Relaxed structures from a DFT study of interstitial Cu at the coherent twin boundary on (111) in GaSb (F-43m)

They can include metastable forms and reference structures, such as a clean host or a free molecule. Learned potentials proposed many of the starting structures, and made any amorphous part.

A guest at one site (CuGa120Sb120, charge +1), relaxed in r2SCAN:
241
Lattice="13.009 -7.5107 0 0 15.0215 0 0 0 35.4334" pbc="T T T"
Sb 10.802 -3.759 2.637
Sb 4.342 -0.002 2.633
Sb 8.671 -0.004 2.633
Sb 13.001 -0.004 2.635
Sb 10.822 3.743 2.636
Sb 2.169 3.762 2.633
Sb 6.494 3.75 2.638
Sb 4.332 7.513 2.633
Sb 8.652 7.501 2.636
Sb 12.957 7.481 2.579
Sb 2.145 11.235 2.637
Sb 6.496 11.262 2.635
Ga 12.985 -4.966 3.498
Ga 6.511 -1.26 3.517
Ga 10.838 -1.253 3.527
Ga 4.329 2.5 3.527
Ga 8.658 2.494 3.529
Ga 12.98 2.492 3.537
Ga 10.801 6.237 3.535
Ga 2.164 6.269 3.517
Ga 6.489 6.252 3.529
Ga 4.333 10.014 3.527
Ga 8.648 9.996 3.537
Ga 2.192 13.729 3.498
Cu 1.126 0.65 4.84
Sb 12.955 -4.957 6.227
Sb 10.838 -1.254 6.18
Sb 6.541 -1.233 6.17
Sb 4.34 2.506 6.182
Sb 8.67 2.506 6.181
Sb 12.995 2.489 6.187
Sb 2.202 6.282 6.17
Sb 6.505 6.256 6.181
Sb 10.838 6.258 6.183
Sb 4.332 10.014 6.18
Sb 8.653 10.01 6.187
Sb 2.185 13.699 6.227
Ga 4.433 -2.52 7.095
Ga 8.683 -2.513 7.087
Ga 10.828 1.246 7.084
Ga 2.189 1.264 7.12
Ga 6.51 1.26 7.086
Ga 4.346 5.008 7.086
Ga 8.669 5.005 7.082
Ga 12.977 4.982 7.094
Ga 0.034 5.099 7.095
Ga 10.802 8.748 7.094
Ga 2.165 8.777 7.087
Ga 6.493 8.755 7.084
Sb 8.663 5.002 9.749
Sb 8.665 -2.51 9.753
Sb 13.004 -2.503 9.757
Sb 2.148 1.241 9.773
Sb 6.498 1.247 9.751
Sb 10.828 1.246 9.751
Sb 4.328 5.004 9.751
Sb 12.991 4.995 9.759
Sb 2.158 8.76 9.753
Sb 6.493 8.755 9.751
Sb 10.821 8.753 9.759
Sb 4.334 12.514 9.757
Ga 12.984 -5.01 10.64
Ga 6.501 -1.254 10.646
Ga 10.829 -1.255 10.642
Ga 4.332 2.501 10.637
Ga 8.663 2.5 10.643
Ga 12.995 2.491 10.646
Ga 2.164 6.257 10.646
Ga 6.497 6.253 10.643
Ga 10.825 6.25 10.649
Ga 4.328 10.006 10.642
Ga 8.655 10.009 10.646
Ga 2.152 13.75 10.64
Sb 13 -5.009 13.289
Sb 6.5 -1.255 13.293
Sb 10.835 -1.256 13.29
Sb 4.327 2.498 13.286
Sb 8.665 2.5 13.29
Sb 13 2.498 13.292
Sb 2.163 6.257 13.293
Sb 6.498 6.254 13.29
Sb 10.833 6.254 13.295
Sb 4.329 10.012 13.29
Sb 8.663 10.01 13.292
Sb 2.162 13.764 13.289
Ga 10.831 -3.759 14.174
Ga 4.33 -0.005 14.172
Ga 8.667 -0.003 14.174
Ga 13.002 -0.005 14.176
Ga 2.16 3.752 14.172
Ga 6.496 3.751 14.172
Ga 10.832 3.75 14.176
Ga 4.331 7.508 14.174
Ga 8.664 7.506 14.176
Ga 13.002 7.507 14.171
Ga 2.16 11.259 14.174
Ga 6.496 11.263 14.175
Sb 10.835 -3.759 16.825
Sb 4.33 -0.004 16.824
Sb 8.667 -0.003 16.825
Sb 13.003 -0.004 16.826
Sb 2.161 3.752 16.824
Sb 6.497 3.751 16.824
Sb 10.834 3.752 16.827
Sb 4.331 7.508 16.825
Sb 8.666 7.507 16.827
Sb 13.004 7.508 16.823
Sb 2.162 11.263 16.825
Sb 6.498 11.263 16.826
Ga 8.666 -2.507 17.708
Ga 13.002 -2.508 17.708
Ga 2.162 1.248 17.708
Ga 6.498 1.248 17.707
Ga 10.835 1.248 17.709
Ga 4.329 5.003 17.707
Ga 8.665 5.003 17.708
Ga 13.002 5.004 17.707
Ga 2.162 8.759 17.708
Ga 6.498 8.759 17.709
Ga 10.835 8.758 17.707
Ga 4.329 12.515 17.708
Sb 8.668 -2.506 20.361
Sb 13.004 -2.507 20.361
Sb 2.163 1.249 20.36
Sb 6.499 1.249 20.36
Sb 10.836 1.249 20.361
Sb 4.331 5.004 20.36
Sb 8.667 5.004 20.36
Sb 13.004 5.005 20.36
Sb 2.163 8.76 20.361
Sb 6.499 8.76 20.361
Sb 10.836 8.759 20.36
Sb 4.331 12.515 20.361
Ga 13.003 -5.011 21.242
Ga 6.499 -1.255 21.242
Ga 10.835 -1.255 21.242
Ga 4.331 2.5 21.242
Ga 8.667 2.5 21.241
Ga 13.004 2.501 21.242
Ga 2.162 6.256 21.242
Ga 6.498 6.256 21.241
Ga 10.835 6.256 21.241
Ga 4.331 10.011 21.242
Ga 8.667 10.011 21.242
Ga 2.162 13.767 21.242
Sb 13.005 -5.01 23.894
Sb 6.5 -1.254 23.894
Sb 10.837 -1.254 23.894
Sb 4.332 2.501 23.894
Sb 8.669 2.501 23.894
Sb 13.005 2.502 23.894
Sb 2.164 6.257 23.894
Sb 6.5 6.257 23.894
Sb 10.836 6.257 23.894
Sb 4.332 10.012 23.894
Sb 8.669 10.012 23.894
Sb 2.164 13.768 23.894
Ga 10.836 -3.758 24.779
Ga 4.332 -0.003 24.779
Ga 8.668 -0.003 24.779
Ga 13.004 -0.002 24.779
Ga 2.164 3.753 24.779
Ga 6.5 3.753 24.778
Ga 10.836 3.753 24.779
Ga 4.331 7.508 24.779
Ga 8.668 7.508 24.779
Ga 13.004 7.508 24.779
Ga 2.164 11.264 24.779
Ga 6.5 11.264 24.779
Sb 6.504 3.755 27.45
Sb 10.839 -3.756 27.452
Sb 4.335 -0.001 27.452
Sb 8.67 -0.001 27.452
Sb 13.007 -0.001 27.452
Sb 2.166 3.755 27.452
Sb 10.839 3.754 27.452
Sb 4.334 7.51 27.452
Sb 8.67 7.51 27.452
Sb 13.006 7.509 27.452
Sb 2.166 11.265 27.452
Sb 6.502 11.265 27.452
Ga 8.672 -5.008 28.335
Ga 13.007 -5.008 28.335
Ga 6.503 -1.253 28.337
Ga 10.839 -1.252 28.336
Ga 4.337 2.504 28.332
Ga 8.671 2.503 28.336
Ga 2.166 6.259 28.337
Ga 6.503 6.259 28.336
Ga 10.839 6.258 28.335
Ga -0.001 10.014 28.335
Ga 4.335 10.014 28.336
Ga 2.167 13.769 28.335
Sb 8.67 -5.007 30.989
Sb 13.007 -5.007 30.989
Sb 6.503 -1.253 30.991
Sb 10.838 -1.252 30.99
Sb 4.34 2.506 30.984
Sb 8.671 2.502 30.989
Sb 13.008 2.502 30.989
Sb 2.166 6.259 30.991
Sb 6.502 6.259 30.989
Sb 10.837 6.257 30.99
Sb 4.335 10.013 30.99
Sb 2.167 13.768 30.989
Ga 8.672 -2.504 31.871
Ga 13.007 -2.503 31.869
Ga 2.172 1.255 31.853
Ga 6.504 1.25 31.869
Ga 10.84 1.252 31.869
Ga 4.335 5.008 31.869
Ga 8.669 5.005 31.869
Ga 13.007 5.006 31.865
Ga 2.167 8.763 31.871
Ga 6.504 8.762 31.869
Ga 10.839 8.761 31.865
Ga 4.335 12.516 31.869
Sb 8.672 -2.502 34.529
Sb 13.006 -2.5 34.528
Sb 2.201 1.271 34.512
Sb 6.51 1.252 34.527
Sb 10.843 1.254 34.526
Sb 4.339 5.013 34.527
Sb 8.666 5.004 34.527
Sb 13.006 5 34.526
Sb 2.168 8.762 34.529
Sb 6.507 8.764 34.526
Sb 10.832 8.764 34.526
Sb 4.338 12.514 34.528
Ga 0.029 0.017 35.322
Ga 6.507 -3.757 35.411
Ga 10.842 -3.754 35.408
Ga 4.349 -0.006 35.407
Ga 8.678 0.001 35.41
Ga 2.169 3.77 35.407
Ga 6.5 3.753 35.414
Ga 10.832 3.756 35.413
Ga -0.001 7.514 35.411
Ga 4.34 7.515 35.41
Ga 8.668 7.503 35.413
Ga 2.169 11.267 35.408

A guest at one site (CuGa120Sb120, charge +1), relaxed in r2SCAN:
241
Lattice="13.009 -7.5107 0 0 15.0215 0 0 0 35.4334" pbc="T T T"
Sb 10.837 -3.753 2.629
Sb 4.338 -0.002 2.635
Sb 8.672 -0.001 2.635
Sb 2.169 3.756 2.632
Sb 6.51 3.758 2.629
Sb 10.841 3.753 2.636
Sb 0 7.511 2.635
Sb 4.337 7.511 2.635
Sb 8.674 7.51 2.634
Sb 2.169 11.267 2.638
Sb 6.505 11.263 2.636
Sb -0.001 15.02 2.635
Ga 8.674 -5.008 3.515
Ga 13.005 -5.005 3.5
Ga 6.506 -1.254 3.513
Ga 10.842 -1.251 3.514
Ga 2.169 -1.249 3.518
Ga 4.342 2.506 3.5
Ga 8.673 2.502 3.516
Ga 2.169 6.259 3.511
Ga 6.506 6.26 3.514
Ga 10.841 6.257 3.513
Ga 0.002 10.014 3.517
Ga 4.336 10.014 3.516
Sb 8.674 -5.006 6.172
Sb 12.988 -4.99 6.159
Sb 2.168 -1.252 6.181
Sb 6.505 -1.257 6.17
Sb 10.837 -1.245 6.171
Sb 4.358 2.521 6.158
Sb 8.671 2.504 6.173
Sb 2.168 6.262 6.168
Sb 6.509 6.266 6.171
Sb 10.84 6.254 6.17
Sb 0.003 10.015 6.173
Sb 4.334 10.014 6.172
Ga 2.169 1.285 6.968
Ga 4.341 -2.505 7.062
Ga 8.675 -2.504 7.059
Ga 13.007 -2.491 7.053
Ga 6.507 1.244 7.056
Ga 10.842 1.257 7.058
Ga 4.34 5.02 7.053
Ga 8.672 5.007 7.059
Ga 13.006 5.006 7.062
Ga 2.169 8.762 7.062
Ga 6.505 8.768 7.058
Ga 10.839 8.755 7.055
Sb 8.672 -2.513 9.734
Sb 13.004 -2.502 9.731
Sb 2.167 1.186 9.677
Sb 6.519 1.216 9.735
Sb 10.836 1.247 9.732
Sb 4.341 5.009 9.731
Sb 8.672 4.998 9.734
Sb 13.005 4.983 9.736
Sb 2.167 8.749 9.737
Sb 10.825 8.727 9.735
Sb 6.507 8.758 9.732
Sb 4.339 12.494 9.736
Ga 12.96 -5.011 10.6
Ga 6.499 -1.283 10.641
Ga 10.83 -1.253 10.62
Ga 4.383 2.5 10.601
Ga 8.672 2.499 10.63
Ga 13.006 2.483 10.632
Ga 2.167 6.247 10.631
Ga 10.844 6.227 10.641
Ga 6.513 6.258 10.62
Ga 4.336 9.994 10.632
Ga 8.671 10.01 10.629
Ga 2.167 13.719 10.638
Cu 2.168 2.566 11.927
Sb 12.942 -5.031 13.328
Sb 6.511 -1.272 13.289
Sb 10.839 -1.213 13.271
Sb 4.404 2.48 13.329
Sb 8.673 2.499 13.28
Sb 10.835 6.239 13.289
Sb 2.168 6.264 13.284
Sb 6.507 6.298 13.271
Sb 0.003 10.012 13.283
Sb 4.334 10.012 13.283
Sb 8.673 10.01 13.28
Sb 2.168 13.762 13.285
Ga 10.779 -3.684 14.188
Ga 4.341 -0.043 14.191
Ga 8.659 0.002 14.183
Ga 10.842 3.739 14.181
Ga 2.168 3.778 14.216
Ga 6.566 3.827 14.188
Ga 0.003 7.518 14.182
Ga 4.332 7.517 14.183
Ga 8.685 7.513 14.182
Ga 13.003 7.467 14.19
Ga 2.168 11.257 14.179
Ga 6.502 11.25 14.181
Sb 10.84 -3.764 16.834
Sb 4.341 -0.02 16.838
Sb 8.675 -0.011 16.831
Sb 6.505 3.747 16.834
Sb 10.84 3.742 16.831
Sb 0.001 7.504 16.831
Sb 4.335 7.504 16.831
Sb 8.67 7.5 16.831
Sb 13.004 7.491 16.838
Sb 2.168 11.256 16.83
Sb 6.505 11.252 16.831
Sb 2.168 3.729 16.852
Ga 8.667 -2.513 17.719
Ga 13.006 -2.508 17.715
Ga 2.168 1.218 17.722
Ga 6.507 1.238 17.716
Ga 10.84 1.241 17.72
Ga 4.338 5.003 17.715
Ga 8.677 4.997 17.719
Ga 13.007 4.988 17.722
Ga 10.837 8.749 17.716
Ga 2.167 8.755 17.719
Ga 6.504 8.752 17.72
Ga 4.337 12.498 17.722
Sb 8.672 -2.512 20.369
Sb 2.168 1.241 20.372
Sb 6.505 1.245 20.367
Sb 10.841 1.242 20.37
Sb 0.002 4.998 20.367
Sb 4.334 4.998 20.367
Sb 8.673 4.999 20.369
Sb 2.168 8.755 20.369
Sb 6.504 8.753 20.37
Sb 10.84 8.756 20.367
Sb -0.001 12.507 20.371
Sb 4.337 12.507 20.372
Ga 6.504 -1.26 21.251
Ga 10.841 -1.261 21.251
Ga -0.001 2.495 21.252
Ga 4.336 2.495 21.252
Ga 8.673 2.495 21.252
Ga 6.503 6.249 21.252
Ga 2.167 6.252 21.252
Ga 10.84 6.251 21.251
Ga -0.001 10.004 21.255
Ga 4.336 10.004 21.255
Ga 8.671 10.005 21.252
Ga 2.167 13.758 21.254
Sb 6.505 -1.258 23.901
Sb 10.841 -1.26 23.901
Sb 0 2.496 23.901
Sb 4.336 2.496 23.901
Sb 8.673 2.496 23.902
Sb 2.168 6.252 23.902
Sb 6.504 6.251 23.901
Sb 10.84 6.252 23.901
Sb 0 10.007 23.904
Sb 4.336 10.006 23.904
Sb 8.673 10.007 23.902
Sb 2.168 13.762 23.903
Ga 10.84 -3.763 24.789
Ga 4.336 -0.007 24.789
Ga 8.673 -0.008 24.788
Ga 2.167 3.748 24.789
Ga 6.504 3.748 24.789
Ga 10.84 3.748 24.789
Ga -0.001 7.503 24.79
Ga 4.336 7.503 24.79
Ga 8.671 7.503 24.788
Ga 2.167 11.258 24.79
Ga 6.504 11.259 24.789
Ga -0.001 15.014 24.789
Sb 10.842 -3.761 27.459
Sb 4.337 -0.005 27.459
Sb 8.674 -0.005 27.458
Sb 2.169 3.751 27.459
Sb 6.505 3.75 27.459
Sb 10.841 3.751 27.459
Sb 0.001 7.505 27.459
Sb 4.337 7.505 27.459
Sb 8.673 7.506 27.458
Sb 2.169 11.261 27.46
Sb 6.505 11.261 27.459
Sb 0.001 15.017 27.459
Ga 6.506 -1.256 28.344
Ga 10.842 -1.257 28.344
Ga 0.002 2.499 28.344
Ga 4.338 2.499 28.344
Ga 8.674 2.499 28.344
Ga 2.17 6.255 28.345
Ga 6.506 6.254 28.344
Ga 10.842 6.255 28.344
Ga 0.001 10.01 28.345
Ga 4.338 10.01 28.345
Ga 8.674 10.01 28.344
Ga 2.17 13.765 28.344
Sb 6.504 -1.255 30.995
Sb 10.841 -1.256 30.995
Sb 0 2.5 30.995
Sb 4.336 2.5 30.995
Sb 8.673 2.5 30.995
Sb 2.168 6.256 30.996
Sb 6.505 6.255 30.995
Sb 10.842 6.255 30.995
Sb 0 10.01 30.996
Sb 4.337 10.01 30.996
Sb 8.673 10.01 30.995
Sb 2.168 13.766 30.996
Ga 8.673 -2.507 31.874
Ga 2.169 1.248 31.875
Ga 6.505 1.248 31.875
Ga 10.841 1.248 31.876
Ga 0.001 5.004 31.875
Ga 4.337 5.004 31.875
Ga 8.674 5.004 31.874
Ga 2.169 8.76 31.877
Ga 6.505 8.759 31.876
Ga 10.842 8.759 31.875
Ga 0.001 12.514 31.876
Ga 4.337 12.514 31.876
Sb 8.671 -2.505 34.529
Sb 2.169 1.249 34.531
Sb 6.505 1.25 34.531
Sb 10.841 1.249 34.531
Sb 0 5.006 34.53
Sb 4.337 5.006 34.53
Sb 8.675 5.006 34.529
Sb 2.169 8.762 34.532
Sb 6.505 8.76 34.531
Sb 10.841 8.76 34.531
Sb 0 12.515 34.531
Sb 4.337 12.515 34.531
Ga 10.84 -3.756 35.407
Ga 0.001 -0.002 35.411
Ga 4.337 -0.002 35.411
Ga 8.673 -0.002 35.411
Ga 2.169 3.754 35.409
Ga 6.507 3.755 35.407
Ga 10.842 3.753 35.412
Ga 0.001 7.509 35.411
Ga 4.337 7.509 35.411
Ga 8.674 7.509 35.411
Ga 2.169 11.266 35.413
Ga 6.505 11.264 35.412

A guest at one site (CuGa120Sb120, charge +1), relaxed in r2SCAN:
241
Lattice="13.009 -7.5107 0 0 15.0215 0 0 0 35.4334" pbc="T T T"
Sb 10.828 -3.758 2.626
Sb 4.33 -0.005 2.631
Sb 8.667 -0.004 2.633
Sb 13.002 -0.005 2.631
Sb 6.495 3.75 2.634
Sb 2.161 3.752 2.631
Sb 10.832 3.75 2.631
Sb 4.33 7.507 2.633
Sb 8.664 7.506 2.631
Sb 13.001 7.506 2.629
Sb 2.16 11.256 2.626
Sb 6.496 11.262 2.631
Ga 12.997 -5.009 3.497
Ga 6.499 -1.256 3.51
Ga 10.835 -1.257 3.512
Ga 4.327 2.498 3.514
Ga 8.665 2.5 3.513
Ga 13 2.498 3.511
Ga 2.162 6.256 3.51
Ga 6.498 6.254 3.513
Ga 10.833 6.254 3.508
Ga 4.329 10.011 3.512
Ga 8.664 10.009 3.511
Ga 2.161 13.76 3.497
Sb 12.975 -5.003 6.155
Sb 6.501 -1.255 6.167
Sb 10.832 -1.259 6.169
Sb 4.328 2.499 6.177
Sb 8.662 2.501 6.169
Sb 12.996 2.492 6.167
Sb 2.163 6.257 6.167
Sb 6.497 6.251 6.169
Sb 10.829 6.252 6.165
Sb 4.326 10.01 6.169
Sb 8.656 10.009 6.167
Sb 2.155 13.738 6.155
Ga 2.132 1.231 6.965
Ga 12.992 4.995 7.05
Ga 10.821 8.754 7.05
Ga 8.666 -2.51 7.056
Ga 13.007 -2.503 7.052
Ga 6.5 1.245 7.059
Ga 10.828 1.244 7.055
Ga 4.328 5.007 7.059
Ga 8.665 5.003 7.059
Ga 2.16 8.76 7.056
Ga 6.492 8.755 7.055
Ga 4.336 12.515 7.052
Sb 4.366 -2.504 9.732
Sb 8.672 -2.505 9.73
Sb 10.838 1.246 9.728
Sb 2.216 1.279 9.674
Sb 6.518 1.256 9.733
Sb 0.015 5.033 9.732
Sb 4.347 5.016 9.733
Sb 8.675 5.008 9.734
Sb 13.001 4.997 9.728
Sb 2.167 8.762 9.73
Sb 6.498 8.762 9.728
Sb 10.828 8.76 9.728
Ga 12.978 -4.97 10.598
Ga 10.835 -1.256 10.626
Ga 6.52 -1.238 10.637
Ga 4.37 2.523 10.635
Ga 8.681 2.507 10.629
Ga 13.004 2.49 10.617
Ga 2.188 6.266 10.637
Ga 6.511 6.264 10.629
Ga 10.84 6.258 10.627
Ga 4.33 10.011 10.626
Ga 8.659 10.017 10.617
Ga 2.185 13.724 10.598
Cu 1.019 0.588 11.923
Sb 12.987 -4.942 13.326
Sb 6.516 -1.252 13.285
Sb 10.837 -1.254 13.277
Sb 4.334 2.502 13.282
Sb 8.664 2.502 13.279
Sb 12.968 2.478 13.267
Sb 2.174 6.269 13.285
Sb 6.499 6.252 13.279
Sb 10.828 6.252 13.281
Sb 4.332 10.012 13.277
Sb 8.63 9.992 13.267
Sb 2.214 13.718 13.326
Ga 10.739 -3.743 14.185
Ga 4.367 0.011 14.187
Ga 8.676 0.004 14.177
Ga 13.004 -0.018 14.179
Ga 10.824 3.75 14.179
Ga 2.194 3.776 14.187
Ga 6.503 3.754 14.176
Ga 4.342 7.512 14.177
Ga 8.66 7.499 14.179
Ga 12.98 7.494 14.212
Ga 2.129 11.171 14.185
Ga 6.487 11.271 14.179
Sb 6.506 -3.757 16.827
Sb 10.839 -3.756 16.831
Sb 0.015 0.008 16.848
Sb 4.347 0.001 16.834
Sb 8.676 0.002 16.827
Sb 2.174 3.764 16.834
Sb 6.504 3.755 16.826
Sb 10.837 3.755 16.827
Sb 0 7.513 16.827
Sb 4.34 7.513 16.827
Sb 8.671 7.508 16.827
Sb 2.167 11.265 16.831
Ga 4.34 -2.505 17.712
Ga 8.669 -2.5 17.716
Ga 2.188 1.263 17.719
Ga 6.513 1.255 17.719
Ga 10.841 1.252 17.716
Ga 0.001 5.011 17.712
Ga 4.343 5.012 17.719
Ga 8.67 5.005 17.716
Ga 13.005 5.002 17.712
Ga 2.17 8.758 17.716
Ga 6.505 8.763 17.716
Ga 10.834 8.761 17.712
Sb 8.671 -2.504 20.366
Sb 13.006 -2.505 20.363
Sb 2.169 1.252 20.368
Sb 6.505 1.251 20.368
Sb 10.84 1.252 20.366
Sb 4.337 5.008 20.368
Sb 8.67 5.006 20.366
Sb 13.007 5.008 20.363
Sb 2.167 8.762 20.366
Sb 6.504 8.762 20.366
Sb 10.841 8.76 20.363
Sb 4.334 12.516 20.363
Ga 13.007 -5.008 21.248
Ga 6.502 -1.253 21.248
Ga 10.839 -1.252 21.249
Ga 13.007 2.503 21.248
Ga 2.165 6.257 21.248
Ga 10.837 6.257 21.249
Ga 4.335 10.012 21.249
Ga 8.672 10.013 21.248
Ga 2.166 13.768 21.248
Ga 4.337 2.504 21.251
Ga 8.672 2.503 21.251
Ga 6.504 6.259 21.251
Sb 13.007 -5.009 23.898
Sb 6.502 -1.254 23.898
Sb 10.838 -1.253 23.898
Sb 4.335 2.502 23.9
Sb 8.671 2.502 23.9
Sb 13.007 2.503 23.898
Sb 2.165 6.257 23.898
Sb 6.503 6.258 23.9
Sb 10.838 6.257 23.898
Sb 4.334 10.013 23.898
Sb 8.671 10.013 23.898
Sb 2.166 13.768 23.898
Ga 10.838 -3.757 24.786
Ga 4.333 -0.002 24.785
Ga 8.669 -0.002 24.785
Ga 13.006 -0.001 24.785
Ga 2.165 3.753 24.785
Ga 6.502 3.754 24.787
Ga 10.838 3.754 24.786
Ga 4.333 7.509 24.785
Ga 8.67 7.509 24.786
Ga 13.006 7.509 24.785
Ga 2.165 11.264 24.786
Ga 6.502 11.264 24.785
Sb 10.838 -3.757 27.455
Sb 4.333 -0.002 27.455
Sb 8.669 -0.002 27.455
Sb 13.006 -0.002 27.455
Sb 2.165 3.753 27.455
Sb 6.501 3.753 27.456
Sb 10.838 3.753 27.456
Sb 4.333 7.509 27.455
Sb 8.669 7.509 27.456
Sb 13.005 7.509 27.455
Sb 2.165 11.264 27.455
Sb 6.501 11.264 27.455
Ga 13.006 -5.009 28.341
Ga 6.501 -1.254 28.34
Ga 10.838 -1.253 28.341
Ga 4.333 2.502 28.341
Ga 8.67 2.502 28.341
Ga 13.006 2.502 28.341
Ga 2.165 6.257 28.34
Ga 6.502 6.257 28.341
Ga 10.838 6.257 28.341
Ga 4.334 10.013 28.341
Ga 8.67 10.013 28.341
Ga 2.165 13.768 28.341
Sb 13.004 -5.011 30.992
Sb 6.499 -1.255 30.991
Sb 10.836 -1.255 30.992
Sb 4.331 2.5 30.992
Sb 8.667 2.5 30.992
Sb 13.004 2.5 30.992
Sb 2.163 6.255 30.991
Sb 6.499 6.256 30.992
Sb 10.835 6.255 30.992
Sb 4.331 10.011 30.992
Sb 8.667 10.011 30.992
Sb 2.163 13.766 30.992
Ga 8.667 -2.506 31.871
Ga 13.004 -2.507 31.872
Ga 2.163 1.249 31.872
Ga 6.5 1.249 31.872
Ga 10.836 1.249 31.872
Ga 4.331 5.004 31.872
Ga 8.667 5.004 31.873
Ga 13.004 5.004 31.871
Ga 2.163 8.759 31.871
Ga 6.5 8.76 31.872
Ga 10.836 8.759 31.871
Ga 4.331 12.515 31.872
Sb 8.665 -2.506 34.526
Sb 13.002 -2.508 34.527
Sb 2.162 1.248 34.527
Sb 6.498 1.248 34.528
Sb 10.835 1.248 34.528
Sb 4.33 5.004 34.528
Sb 8.665 5.003 34.529
Sb 13.002 5.003 34.527
Sb 2.162 8.757 34.526
Sb 6.498 8.759 34.528
Sb 10.834 8.758 34.527
Sb 4.329 12.514 34.527
Ga 10.833 -3.759 35.403
Ga 4.33 -0.003 35.407
Ga 8.667 -0.003 35.409
Ga 13.003 -0.004 35.408
Ga 2.162 3.752 35.407
Ga 6.497 3.751 35.409
Ga 10.834 3.751 35.408
Ga 4.331 7.508 35.409
Ga 8.666 7.507 35.408
Ga 13.003 7.507 35.405
Ga 2.161 11.261 35.403
Ga 6.498 11.263 35.408
